Relaxed structures: P41212 Ti5Si4(100) on Imm2 Cu2GeTe3(010)

2 cells of Ti5Si4(100) on 6 of Cu2GeTe3(010), with [001] along [001]; the film is strained by −3.1% and −3.9% in the plane and +2.2% along its normal. The learned potential PET-MAD placed the film on the substrate, for up to three pairs of terminations. DFT then relaxed up to 6 Å on each side of the interface, with the rest of the substrate held and the rest of the film rigid, and the same atoms of each slab alone.

The strained slab of P41212 Ti5Si4(100) alone (64 Si and 80 Ti atoms), relaxed in r2SCAN+rVV10:
144
Lattice="0 11.7723 0 -12.8396 0 0 0 0 26.88" pbc="T T F"
Si -7.296 4.523 6.865
Si -0.877 4.523 6.865
Ti -8.536 6.691 7.234
Ti -2.116 6.691 7.234
Ti -10.701 1.446 7.272
Ti -4.282 1.447 7.272
Ti -11.592 5.718 7.563
Ti -5.172 5.718 7.563
Si -11.209 10.777 7.553
Si -4.789 10.777 7.553
Ti -7.17 0.018 7.663
Ti -0.75 0.018 7.663
Si -8.242 9.274 8.04
Si -1.822 9.274 8.04
Ti -9.376 3.921 8.181
Ti -2.957 3.921 8.181
Ti -10.561 8.398 8.39
Ti -4.141 8.398 8.39
Ti -12.802 2.78 8.544
Ti -6.383 2.78 8.544
Si -6.577 7.628 8.509
Si -0.158 7.628 8.509
Si -8.782 1.508 8.795
Si -2.362 1.508 8.795
Si -11.712 0.493 9.334
Si -5.293 0.493 9.334
Si -9.74 6.182 9.304
Si -3.32 6.182 9.304
Ti -7.349 5.398 9.511
Ti -0.929 5.398 9.511
Ti -12.679 9.921 9.546
Ti -6.259 9.921 9.546
Ti -9.454 10.907 9.686
Ti -3.034 10.907 9.686
Si -11.304 4.431 9.764
Si -4.884 4.431 9.764
Si -8.257 3.235 10.389
Si -1.837 3.235 10.389
Ti -11.757 6.845 10.599
Ti -5.337 6.845 10.599
Ti -8.465 7.986 10.599
Ti -2.045 7.986 10.599
Ti -7.254 0.964 10.712
Ti -0.834 0.964 10.712
Ti -10.507 2.094 10.814
Ti -4.087 2.094 10.814
Si -10.775 9.097 10.973
Si -4.355 9.097 10.973
Si -7.589 10.335 11.592
Si -1.169 10.335 11.592
Ti -12.727 3.99 11.695
Ti -6.307 3.99 11.695
Ti -9.478 5.057 11.731
Ti -3.058 5.057 11.731
Ti -11.61 11.286 11.872
Ti -5.19 11.286 11.872
Si -9.195 0.252 12.066
Si -2.775 0.252 12.066
Si -7.189 6.36 12.11
Si -0.769 6.36 12.11
Si -12.428 1.722 12.74
Si -6.009 1.722 12.74
Si -10.405 7.417 12.652
Si -3.985 7.417 12.652
Ti -8.399 2.472 12.922
Ti -1.979 2.472 12.922
Ti -12.691 8.73 13.045
Ti -6.271 8.73 13.045
Si -10.816 3.404 13.142
Si -4.396 3.404 13.142
Ti -9.518 9.775 13.076
Ti -3.098 9.775 13.076
Si -7.561 4.667 13.779
Si -1.141 4.667 13.779
Ti -10.432 1.03 14.056
Ti -4.013 1.03 14.056
Ti -11.685 5.791 14.136
Ti -5.265 5.791 14.136
Ti -8.563 6.915 14.132
Ti -2.143 6.915 14.132
Ti -7.311 11.675 14.053
Ti -0.892 11.675 14.053
Si -11.434 10.556 14.405
Si -5.014 10.556 14.405
Si -8.154 9.304 15.005
Si -1.735 9.304 15.005
Ti -12.716 2.835 15.127
Ti -6.296 2.835 15.127
Ti -9.465 3.861 15.114
Ti -3.045 3.861 15.114
Ti -10.584 8.366 15.222
Ti -4.164 8.366 15.222
Si -6.555 7.608 15.424
Si -0.135 7.608 15.424
Si -8.565 1.508 15.551
Si -2.145 1.508 15.551
Si -11.832 0.45 16.079
Si -5.413 0.45 16.079
Si -9.825 6.144 16.07
Si -3.406 6.144 16.07
Ti -7.399 5.407 16.292
Ti -0.979 5.407 16.292
Ti -9.509 10.925 16.44
Ti -3.089 10.925 16.44
Si -11.419 4.457 16.542
Si -4.999 4.457 16.542
Ti -12.694 9.868 16.504
Ti -6.274 9.868 16.504
Si -8.139 3.192 17.189
Si -1.72 3.192 17.189
Ti -8.455 7.976 17.262
Ti -2.035 7.976 17.262
Ti -10.47 2.07 17.453
Ti -4.05 2.07 17.453
Ti -11.791 6.835 17.476
Ti -5.371 6.835 17.476
Ti -7.236 0.938 17.644
Ti -0.816 0.938 17.644
Si -10.703 9.079 17.749
Si -4.283 9.079 17.749
Ti -9.542 4.941 18.304
Ti -3.123 4.941 18.304
Si -7.702 10.283 18.486
Si -1.282 10.283 18.486
Ti -12.687 4.086 18.603
Ti -6.268 4.086 18.603
Ti -11.664 11.199 18.725
Ti -5.244 11.199 18.725
Si -7.449 6.335 18.923
Si -1.029 6.335 18.923
Si -9.341 0.281 18.959
Si -2.921 0.281 18.959
Si -10.081 7.316 19.365
Si -3.662 7.316 19.365
Ti -12.515 8.566 19.467
Ti -6.095 8.566 19.467
Si -12.228 1.779 19.591
Si -5.808 1.779 19.591
Ti -8.337 2.507 19.676
Ti -1.917 2.507 19.676
Si -10.645 3.433 19.947
Si -4.225 3.433 19.947
Ti -9.647 9.707 19.907
Ti -3.227 9.707 19.907

The interface (24 Cu, 12 Ge, 64 Si, 36 Te and 80 Ti atoms), relaxed in r2SCAN+rVV10:
216
Lattice="0 11.7723 0 -12.8396 0 0 0 0 38.4" pbc="T T F"
Te -10.706 4.366 6.63
Te -6.427 4.366 6.63
Te -2.147 4.366 6.63
Te -10.706 10.252 6.63
Te -6.427 10.252 6.63
Te -2.147 10.252 6.63
Cu -8.565 5.487 7.309
Cu -4.285 5.487 7.309
Cu -0.005 5.487 7.309
Cu -8.565 11.373 7.309
Cu -4.285 11.373 7.309
Cu -0.005 11.373 7.309
Te -8.562 1.495 8.93
Te -4.283 1.495 8.93
Te -0.003 1.495 8.93
Ge -10.703 3.132 8.884
Ge -6.423 3.132 8.884
Ge -2.143 3.132 8.884
Te -8.562 7.381 8.93
Te -4.283 7.381 8.93
Te -0.003 7.381 8.93
Ge -10.703 9.018 8.884
Ge -6.423 9.018 8.884
Ge -2.143 9.018 8.884
Cu -12.837 0.016 11.009
Cu -8.558 0.016 11.009
Cu -4.278 0.016 11.009
Cu -12.837 5.902 11.009
Cu -8.558 5.902 11.009
Cu -4.278 5.902 11.009
Te -10.698 4.535 11.085
Te -6.418 4.535 11.085
Te -2.139 4.535 11.085
Te -10.698 10.421 11.085
Te -6.418 10.421 11.085
Te -2.139 10.421 11.085
Te -4.266 1.626 12.945
Cu -10.748 2.729 12.88
Te -8.499 1.575 12.974
Cu -2.034 2.847 13.018
Te -12.756 7.423 13.023
Te -8.49 7.461 12.984
Te -4.298 7.465 13.029
Cu -2.088 8.717 12.971
Cu -10.643 8.825 13.075
Cu -6.401 8.86 13.085
Cu -6.393 3.016 13.187
Te -12.825 1.374 13.284
Te -10.435 4.358 14.858
Te -2.23 4.651 14.881
Ge -4.159 11.721 14.921
Ge -8.731 0.03 15.082
Te -1.998 10.118 15.134
Ge -8.479 6.096 15.239
Te -6.494 10.307 15.22
Ge -12.704 6.091 15.348
Te -6.263 4.463 15.358
Te -10.696 9.985 15.354
Ge -4.264 6.39 15.476
Ge -12.717 11.764 15.759
Te -4.03 1.453 17.131
Cu -2.694 3.652 17.178
Cu -11.257 4.917 17.173
Te -8.655 1.549 17.299
Te -0.14 3.062 17.277
Te -8.11 7.672 17.63
Cu -7.295 10.191 17.742
Cu -1.107 10.436 17.702
Cu -5.222 3.87 17.937
Te -1.137 7.689 17.861
Te -4.21 8.783 18.343
Ti -12.65 0.747 18.578
Ti -6.231 0.942 18.677
Cu -10.386 8.719 18.685
Si -4.945 6.118 18.773
Si -11.296 6.443 18.832
Ti -0.687 5.261 18.951
Ti -7.257 5.396 18.975
Si -9.765 4.708 19.105
Si -3.15 4.686 19.172
Ti -9.457 11.546 19.199
Ti -3.132 11.586 19.173
Si -11.995 10.262 19.335
Si -5.784 10.441 19.475
Ti -10.399 2.38 19.825
Si -1.75 9.438 19.848
Si -6.378 3.196 19.903
Si -8.256 9.34 19.896
Ti -3.989 2.443 20.033
Si -12.762 3.093 19.994
Ti -2.869 7.019 20.06
Ti -9.245 6.932 20.186
Si -1.522 1.402 20.342
Ti -6.089 7.903 20.344
Si -7.941 1.469 20.416
Ti -12.532 7.899 20.425
Si -11.39 0.296 20.853
Si -4.968 0.318 20.94
Ti -8.437 3.887 21.145
Ti -1.954 3.813 21.226
Ti -3.892 9.785 21.193
Ti -11.545 5.002 21.274
Ti -5.095 5.006 21.328
Ti -10.285 9.822 21.28
Ti -0.722 10.919 21.536
Ti -7.207 10.958 21.547
Si -7.412 6.11 21.567
Si -1.046 6.097 21.552
Ti -9.435 1.02 22.249
Si -10.626 7.394 22.194
Si -4.193 7.39 22.167
Ti -2.98 1.022 22.262
Ti -12.556 2.056 22.425
Ti -6.146 2.1 22.387
Ti -8.23 8.328 22.45
Ti -1.811 8.335 22.41
Si -10.231 3.392 22.721
Si -3.8 3.386 22.737
Si -12.228 9.07 22.688
Si -5.81 9.071 22.658
Si -7.068 4.453 23.22
Si -0.633 4.457 23.237
Si -9.096 10.533 23.346
Si -2.681 10.52 23.305
Ti -11.493 11.31 23.511
Ti -5.079 11.307 23.513
Ti -9.342 5.771 23.616
Ti -2.917 5.76 23.622
Ti -12.58 6.798 23.628
Ti -6.139 6.804 23.63
Si -1.101 0.449 23.792
Si -7.519 0.473 23.785
Si -10.621 1.715 24.367
Si -4.202 1.715 24.367
Ti -10.372 8.723 24.64
Ti -3.952 8.723 24.64
Ti -7.073 9.851 24.643
Ti -0.654 9.851 24.643
Ti -8.326 2.839 24.723
Ti -1.906 2.839 24.723
Ti -11.623 3.963 24.72
Ti -5.204 3.963 24.72
Si -8.074 7.604 24.993
Si -1.655 7.604 24.993
Si -11.241 6.334 25.635
Si -4.821 6.334 25.635
Ti -12.535 0.936 25.698
Ti -6.115 0.936 25.698
Ti -9.366 11.668 25.732
Ti -2.946 11.668 25.732
Ti -7.236 5.408 25.853
Ti -0.817 5.408 25.853
Si -9.628 4.655 26.037
Si -3.208 4.655 26.037
Si -11.653 10.35 26.125
Si -5.233 10.35 26.125
Si -6.439 3.19 26.693
Si -0.02 3.19 26.693
Si -8.451 9.298 26.658
Si -2.031 9.298 26.658
Ti -10.454 2.446 26.89
Ti -4.034 2.446 26.89
Ti -12.583 7.985 27.007
Ti -6.163 7.985 27.007
Ti -9.326 6.929 27.069
Ti -2.906 6.929 27.069
Si -8.049 1.51 27.152
Si -1.629 1.51 27.152
Si -11.274 0.258 27.801
Si -4.855 0.258 27.801
Ti -11.543 5.023 27.932
Ti -5.123 5.023 27.932
Ti -8.378 3.897 28.041
Ti -1.959 3.897 28.041
Ti -10.297 9.774 28.154
Ti -3.877 9.774 28.154
Ti -7.172 10.924 28.169
Ti -0.752 10.924 28.169
Si -7.371 6.165 28.373
Si -0.951 6.165 28.373
Si -10.752 7.365 28.987
Si -4.332 7.365 28.987
Ti -12.604 2.053 29.057
Ti -6.184 2.053 29.057
Ti -9.376 1.082 29.181
Ti -2.957 1.082 29.181
Ti -8.287 8.33 29.228
Ti -1.867 8.33 29.228
Si -10.341 3.419 29.402
Si -3.921 3.419 29.402
Si -12.318 9.108 29.449
Si -5.898 9.108 29.449
Si -6.859 4.442 29.983
Si -0.439 4.442 29.983
Ti -9.237 5.723 30.178
Ti -2.817 5.723 30.178
Si -9.048 10.563 30.221
Si -2.628 10.563 30.221
Ti -11.486 11.315 30.37
Ti -5.066 11.315 30.37
Ti -12.666 6.84 30.585
Ti -6.246 6.84 30.585
Si -7.4 0.436 30.729
Si -0.98 0.436 30.729
Ti -8.512 2.966 31.097
Ti -2.092 2.966 31.097
Si -10.89 1.924 31.183
Si -4.471 1.924 31.183
Ti -10.439 8.654 31.169
Ti -4.019 8.654 31.169
Ti -11.325 4.376 31.477
Ti -4.905 4.376 31.477
Ti -7.077 9.636 31.524
Ti -0.657 9.636 31.524
Si -8.329 7.461 31.841
Si -1.909 7.461 31.841

The strained slab of P41212 Ti5Si4(100) alone (64 Si and 80 Ti atoms), relaxed in r2SCAN+rVV10:
144
Lattice="0 11.7723 0 -12.8396 0 0 0 0 26.88" pbc="T T F"
Ti -12.361 0.809 6.934
Ti -5.94 0.809 6.934
Si -11.334 6.328 6.904
Si -4.915 6.328 6.904
Si -9.778 4.688 7.24
Si -3.358 4.688 7.24
Ti -7.214 5.353 7.165
Ti -0.794 5.352 7.165
Ti -9.463 11.435 7.399
Ti -3.043 11.436 7.399
Si -11.913 10.198 7.494
Si -5.492 10.199 7.494
Si -12.68 3.155 7.875
Si -6.26 3.155 7.875
Si -8.079 9.227 7.944
Si -1.659 9.227 7.944
Ti -10.356 2.333 8.144
Ti -3.937 2.333 8.144
Ti -9.264 6.995 8.216
Ti -2.844 6.995 8.216
Si -7.875 1.4 8.364
Si -1.455 1.4 8.364
Ti -12.423 7.838 8.54
Ti -6.003 7.839 8.54
Si -11.289 0.197 9.102
Si -4.869 0.197 9.102
Ti -8.348 3.837 9.206
Ti -1.928 3.837 9.207
Ti -11.508 4.951 9.408
Ti -5.088 4.951 9.408
Ti -10.179 9.743 9.387
Ti -3.759 9.743 9.387
Ti -7.11 10.883 9.608
Ti -0.69 10.883 9.609
Si -7.41 6.074 9.659
Si -0.991 6.074 9.658
Ti -9.298 0.975 10.342
Ti -2.878 0.975 10.342
Si -10.549 7.339 10.304
Si -4.129 7.339 10.304
Ti -12.496 2.041 10.415
Ti -6.077 2.041 10.414
Ti -8.153 8.294 10.576
Ti -1.733 8.294 10.576
Si -10.152 3.335 10.801
Si -3.733 3.335 10.801
Si -12.146 9.032 10.793
Si -5.727 9.032 10.793
Si -6.998 4.394 11.31
Si -0.578 4.394 11.31
Si -9.011 10.496 11.455
Si -2.591 10.496 11.455
Ti -11.409 11.257 11.638
Ti -4.989 11.257 11.638
Ti -9.27 5.714 11.737
Ti -2.85 5.714 11.737
Ti -12.508 6.747 11.732
Ti -6.088 6.747 11.732
Si -7.418 0.434 11.874
Si -0.998 0.434 11.874
Si -10.544 1.67 12.471
Si -4.125 1.67 12.471
Ti -10.295 8.678 12.745
Ti -3.875 8.678 12.745
Ti -6.996 9.805 12.748
Ti -0.577 9.805 12.748
Ti -8.249 2.793 12.827
Ti -1.829 2.793 12.827
Ti -11.546 3.918 12.824
Ti -5.127 3.918 12.824
Si -7.997 7.558 13.097
Si -1.578 7.558 13.097
Si -11.164 6.288 13.739
Si -4.744 6.288 13.739
Ti -12.458 0.891 13.802
Ti -6.038 0.891 13.802
Ti -9.289 11.622 13.836
Ti -2.869 11.622 13.836
Ti -7.159 5.363 13.957
Ti -0.74 5.363 13.957
Si -9.551 4.61 14.141
Si -3.131 4.61 14.141
Si -11.576 10.304 14.229
Si -5.156 10.304 14.229
Si -12.782 3.145 14.797
Si -6.363 3.145 14.797
Si -8.374 9.252 14.762
Si -1.954 9.252 14.762
Ti -10.377 2.401 14.995
Ti -3.957 2.401 14.995
Ti -12.506 7.939 15.111
Ti -6.086 7.939 15.111
Ti -9.249 6.883 15.174
Ti -2.829 6.883 15.174
Si -7.972 1.464 15.257
Si -1.552 1.464 15.257
Si -11.197 0.213 15.905
Si -4.777 0.213 15.905
Ti -11.466 4.977 16.037
Ti -5.046 4.977 16.037
Ti -8.301 3.852 16.145
Ti -1.882 3.852 16.145
Ti -10.22 9.729 16.258
Ti -3.8 9.729 16.258
Ti -7.095 10.879 16.273
Ti -0.675 10.879 16.273
Si -7.294 6.119 16.477
Si -0.874 6.119 16.477
Si -10.675 7.319 17.092
Si -4.255 7.319 17.092
Ti -12.527 2.007 17.162
Ti -6.107 2.007 17.162
Ti -9.299 1.037 17.285
Ti -2.88 1.037 17.285
Ti -8.21 8.284 17.332
Ti -1.79 8.284 17.332
Si -10.264 3.374 17.507
Si -3.844 3.374 17.507
Si -12.241 9.063 17.553
Si -5.821 9.063 17.553
Si -6.782 4.396 18.087
Si -0.362 4.396 18.087
Ti -9.16 5.677 18.282
Ti -2.74 5.677 18.282
Si -8.971 10.518 18.325
Si -2.551 10.518 18.325
Ti -11.409 11.27 18.474
Ti -4.989 11.27 18.474
Ti -12.589 6.794 18.689
Ti -6.169 6.794 18.689
Si -7.323 0.391 18.833
Si -0.903 0.391 18.833
Ti -8.435 2.92 19.201
Ti -2.015 2.92 19.201
Si -10.813 1.879 19.287
Si -4.394 1.879 19.287
Ti -10.362 8.609 19.274
Ti -3.942 8.609 19.274
Ti -11.248 4.331 19.581
Ti -4.828 4.331 19.581
Ti -7 9.591 19.628
Ti -0.58 9.591 19.628
Si -8.252 7.415 19.945
Si -1.832 7.415 19.945

The interface (24 Cu, 12 Ge, 64 Si, 36 Te and 80 Ti atoms), relaxed in r2SCAN+rVV10:
216
Lattice="0 11.7723 0 -12.8396 0 0 0 0 40.32" pbc="T T F"
Te -10.706 4.366 6.957
Te -6.427 4.366 6.957
Te -2.147 4.366 6.957
Te -10.706 10.252 6.957
Te -6.427 10.252 6.957
Te -2.147 10.252 6.957
Cu -8.565 5.487 7.637
Cu -4.285 5.487 7.637
Cu -0.005 5.487 7.637
Cu -8.565 11.373 7.637
Cu -4.285 11.373 7.637
Cu -0.005 11.373 7.637
Ge -10.703 3.132 9.211
Ge -6.423 3.132 9.211
Ge -2.143 3.132 9.211
Ge -10.703 9.018 9.211
Ge -6.423 9.018 9.211
Ge -2.143 9.018 9.211
Te -8.562 1.495 9.257
Te -4.283 1.495 9.257
Te -0.003 1.495 9.257
Te -8.562 7.381 9.257
Te -4.283 7.381 9.257
Te -0.003 7.381 9.257
Cu -12.837 0.016 11.337
Cu -8.558 0.016 11.337
Cu -4.278 0.016 11.337
Cu -12.837 5.902 11.337
Cu -8.558 5.902 11.337
Cu -4.278 5.902 11.337
Te -10.698 4.535 11.413
Te -6.418 4.535 11.413
Te -2.139 4.535 11.413
Te -10.698 10.421 11.413
Te -6.418 10.421 11.413
Te -2.139 10.421 11.413
Te -8.529 7.584 13.225
Te -8.603 1.523 13.332
Te -4.25 1.487 13.346
Cu -10.767 2.831 13.306
Cu -6.413 2.81 13.303
Cu -2.127 2.86 13.335
Te -4.252 7.562 13.256
Te -12.81 7.457 13.393
Cu -6.377 8.911 13.44
Te -0.027 1.419 13.497
Cu -10.702 8.924 13.539
Cu -2.078 8.893 13.482
Ge -8.527 5.893 15.155
Ge -4.445 5.895 15.242
Te -10.684 4.413 15.345
Te -6.333 10.663 15.357
Te -6.467 4.138 15.518
Te -2.461 4.218 15.532
Ge -0.108 6.05 15.661
Te -2.116 10.297 15.67
Te -10.59 10.352 15.731
Ge -8.528 0.487 15.777
Ge -4.127 0.49 15.836
Ge -12.798 0.301 15.982
Cu -6.494 9.018 17.137
Te -8.427 7.47 17.225
Te -4.572 7.502 17.473
Cu -3.956 4.467 17.785
Cu -10.408 4.349 17.857
Cu -2.343 8.907 17.86
Cu -10.384 9.013 18.036
Cu -6.383 3.704 18.059
Te -12.723 7.819 18.057
Te -12.706 3.063 18.36
Te -9.369 1.575 18.712
Te -5.441 1.474 18.788
Si -8.376 4.47 19.069
Si -2.033 4.319 19.169
Ti -9.731 6.596 19.379
Ti -3.077 6.584 19.433
Ti -6.201 5.805 19.58
Ti -12.754 5.624 19.756
Si -2.827 9.144 20.226
Si -9.331 9.196 20.215
Ti -4.148 3.573 20.253
Ti -10.566 3.675 20.311
Ti -7.363 2.584 20.545
Ti -11.655 8.322 20.586
Ti -5.214 8.323 20.595
Si -7.71 7.546 20.684
Ti -1.061 2.569 20.826
Si -1.264 7.515 20.905
Si -3.488 1.254 21.014
Si -10.057 1.169 21.073
Si -6.14 0.225 21.354
Si -12.535 0.254 21.417
Si -4.398 6 21.419
Si -10.842 6.01 21.459
Ti -8.441 5.219 21.585
Ti -2.01 5.184 21.681
Ti -7.33 9.815 21.716
Si -6.001 4.28 21.832
Ti -0.882 9.838 21.751
Si -12.397 4.274 21.951
Ti -10.447 10.619 22.026
Ti -4.018 10.634 21.988
Si -9.289 3.001 22.467
Si -2.949 3.01 22.541
Ti -6.416 6.671 22.728
Ti -8.174 0.761 22.802
Ti -12.808 6.643 22.823
Ti -9.538 7.802 22.776
Ti -3.133 7.784 22.803
Ti -1.782 0.764 22.852
Ti -11.607 1.956 23.049
Ti -5.181 1.9 23.051
Si -5.452 8.913 23.14
Si -11.864 8.901 23.164
Ti -7.354 3.824 23.827
Si -8.588 10.166 23.796
Si -2.186 10.158 23.803
Ti -0.972 3.801 23.867
Ti -10.533 4.861 23.874
Ti -4.136 4.875 23.879
Ti -12.631 11.117 24.071
Ti -6.205 11.116 24.067
Si -10.193 0.098 24.248
Si -3.785 0.083 24.252
Si -8.239 6.188 24.276
Si -1.833 6.178 24.294
Si -11.449 7.239 24.818
Si -5.05 7.235 24.791
Si -0.639 1.548 24.926
Si -7.057 1.554 24.905
Ti -9.446 2.325 25.064
Ti -3.033 2.308 25.107
Ti -7.321 8.548 25.227
Ti -0.894 8.548 25.224
Ti -10.549 9.598 25.219
Ti -4.14 9.582 25.22
Si -11.856 3.238 25.314
Si -5.436 3.238 25.314
Si -8.6 4.501 25.951
Si -2.181 4.501 25.951
Ti -11.472 0.864 26.228
Ti -5.052 0.864 26.228
Ti -8.351 11.509 26.225
Ti -1.931 11.509 26.225
Ti -12.725 5.625 26.307
Ti -6.305 5.625 26.307
Ti -9.602 6.749 26.304
Ti -3.183 6.749 26.304
Si -12.473 10.39 26.577
Si -6.053 10.39 26.577
Si -9.22 9.12 27.22
Si -2.8 9.12 27.22
Ti -7.345 2.681 27.316
Ti -0.925 2.681 27.316
Ti -10.514 3.722 27.282
Ti -4.094 3.722 27.282
Ti -11.635 8.194 27.437
Ti -5.215 8.194 27.437
Si -7.6 7.435 27.621
Si -1.18 7.435 27.621
Si -9.618 1.367 27.708
Si -3.199 1.367 27.708
Si -6.429 0.298 28.234
Si -0.009 0.298 28.234
Si -10.874 5.983 28.269
Si -4.454 5.983 28.269
Ti -8.452 5.241 28.488
Ti -2.032 5.241 28.488
Ti -10.556 10.758 28.593
Ti -4.136 10.758 28.593
Si -12.47 4.297 28.729
Si -6.05 4.297 28.729
Ti -7.29 9.704 28.662
Ti -0.87 9.704 28.662
Si -9.214 3.037 29.383
Si -2.794 3.037 29.383
Ti -9.495 7.813 29.468
Ti -3.076 7.813 29.468
Ti -8.258 0.777 29.738
Ti -1.838 0.777 29.738
Ti -11.547 1.911 29.701
Ti -5.127 1.911 29.701
Ti -6.43 6.665 29.709
Ti -0.01 6.665 29.709
Si -11.74 8.908 29.98
Si -5.32 8.908 29.98
Ti -10.634 4.775 30.519
Ti -4.214 4.775 30.519
Si -8.694 10.132 30.604
Si -2.274 10.132 30.604
Ti -7.33 3.956 30.785
Ti -0.91 3.956 30.785
Ti -12.662 11.111 30.811
Ti -6.243 11.111 30.811
Si -10.272 0.113 31.017
Si -3.852 0.113 31.017
Si -8.524 6.18 31.146
Si -2.104 6.18 31.146
Si -11.114 7.169 31.574
Si -4.694 7.169 31.574
Si -6.994 1.626 31.782
Si -0.574 1.626 31.782
Ti -7.14 8.513 31.781
Ti -0.72 8.513 31.781
Ti -9.423 2.367 31.923
Ti -3.003 2.367 31.923
Si -11.743 3.209 32.228
Si -5.323 3.209 32.228
Ti -10.634 9.598 32.187
Ti -4.214 9.598 32.187
Ti -8.389 11.521 32.737
Ti -1.969 11.521 32.737
Ti -11.427 0.679 33.077
Ti -5.007 0.679 33.077
Si -12.717 10.301 33.4
Si -6.297 10.301 33.4

The strained slab of P41212 Ti5Si4(100) alone (64 Si and 80 Ti atoms), relaxed in r2SCAN+rVV10:
144
Lattice="0 11.7723 0 -12.8396 0 0 0 0 28" pbc="T T F"
Si -8.336 4.4 6.788
Si -1.916 4.4 6.788
Ti -9.624 6.544 7.173
Ti -3.204 6.544 7.173
Ti -12.673 5.636 7.503
Ti -6.253 5.636 7.503
Ti -10.406 3.726 8.044
Ti -3.986 3.726 8.044
Si -9.337 9.086 8.029
Si -2.917 9.085 8.029
Ti -11.643 8.258 8.323
Ti -5.223 8.258 8.323
Ti -7.557 2.615 8.472
Ti -1.138 2.615 8.472
Si -7.666 7.506 8.461
Si -1.246 7.506 8.461
Si -9.994 1.302 8.682
Si -3.575 1.302 8.682
Si -12.531 0.262 9.124
Si -6.111 0.262 9.124
Si -10.811 6.007 9.219
Si -4.391 6.007 9.219
Ti -8.423 5.212 9.422
Ti -2.003 5.212 9.422
Ti -7.321 9.834 9.434
Ti -0.901 9.834 9.434
Si -12.377 4.226 9.627
Si -5.957 4.226 9.628
Ti -10.425 10.653 9.719
Ti -4.005 10.653 9.719
Si -9.35 3.019 10.286
Si -2.93 3.019 10.286
Ti -8.219 0.785 10.535
Ti -1.8 0.785 10.535
Ti -12.818 6.646 10.51
Ti -6.398 6.646 10.51
Ti -9.527 7.793 10.545
Ti -3.107 7.794 10.545
Ti -11.59 1.928 10.79
Ti -5.17 1.928 10.79
Si -11.861 8.907 10.863
Si -5.441 8.907 10.863
Si -8.594 10.168 11.515
Si -2.174 10.168 11.516
Ti -7.371 3.809 11.584
Ti -0.951 3.809 11.584
Ti -10.531 4.879 11.645
Ti -4.111 4.879 11.645
Ti -12.621 11.119 11.775
Ti -6.201 11.119 11.775
Si -10.194 0.093 11.984
Si -3.774 0.093 11.984
Si -8.237 6.179 12.023
Si -1.817 6.179 12.023
Si -11.465 7.244 12.543
Si -5.045 7.244 12.543
Si -7.062 1.545 12.641
Si -0.642 1.545 12.641
Ti -9.451 2.31 12.842
Ti -3.031 2.31 12.842
Ti -10.553 9.592 12.944
Ti -4.134 9.592 12.944
Si -11.857 3.237 13.047
Si -5.438 3.237 13.047
Ti -7.321 8.551 12.951
Ti -0.901 8.551 12.95
Si -8.602 4.5 13.684
Si -2.182 4.5 13.684
Ti -11.474 0.864 13.961
Ti -5.054 0.864 13.961
Ti -12.726 5.624 14.04
Ti -6.307 5.624 14.04
Ti -9.604 6.749 14.037
Ti -3.184 6.749 14.037
Ti -8.353 11.508 13.958
Ti -1.933 11.508 13.958
Si -12.475 10.389 14.31
Si -6.055 10.389 14.31
Ti -7.347 2.681 15.049
Ti -0.927 2.681 15.049
Ti -10.516 3.721 15.015
Ti -4.096 3.721 15.015
Si -9.222 9.119 14.953
Si -2.802 9.119 14.953
Ti -11.637 8.193 15.17
Ti -5.217 8.193 15.17
Si -9.62 1.367 15.441
Si -3.2 1.367 15.441
Si -7.602 7.434 15.354
Si -1.182 7.434 15.354
Si -6.431 0.298 15.967
Si -0.011 0.298 15.967
Si -10.876 5.983 16.002
Si -4.456 5.983 16.002
Ti -8.454 5.24 16.221
Ti -2.034 5.24 16.221
Ti -10.558 10.758 16.326
Ti -4.138 10.758 16.326
Ti -7.292 9.704 16.395
Ti -0.872 9.704 16.395
Si -12.472 4.296 16.462
Si -6.052 4.296 16.462
Si -9.216 3.036 17.116
Si -2.796 3.036 17.116
Ti -9.497 7.812 17.201
Ti -3.077 7.812 17.201
Ti -11.549 1.91 17.434
Ti -5.129 1.91 17.434
Ti -6.432 6.664 17.442
Ti -0.012 6.664 17.442
Ti -8.259 0.776 17.471
Ti -1.839 0.776 17.471
Si -11.741 8.907 17.713
Si -5.322 8.907 17.713
Ti -10.636 4.774 18.252
Ti -4.216 4.774 18.252
Si -8.696 10.131 18.337
Si -2.276 10.131 18.337
Ti -7.332 3.955 18.518
Ti -0.912 3.955 18.518
Ti -12.664 11.111 18.544
Ti -6.244 11.111 18.544
Si -10.274 0.112 18.75
Si -3.854 0.112 18.75
Si -8.525 6.179 18.879
Si -2.106 6.179 18.879
Si -11.116 7.168 19.307
Si -4.696 7.168 19.307
Si -6.996 1.625 19.515
Si -0.576 1.625 19.515
Ti -7.142 8.512 19.514
Ti -0.722 8.512 19.514
Ti -9.425 2.366 19.656
Ti -3.005 2.366 19.656
Ti -10.636 9.597 19.92
Ti -4.216 9.597 19.92
Si -11.745 3.209 19.961
Si -5.325 3.209 19.961
Ti -8.39 11.52 20.47
Ti -1.97 11.52 20.47
Ti -11.429 0.679 20.81
Ti -5.009 0.679 20.81
Si -12.718 10.3 21.133
Si -6.299 10.3 21.133
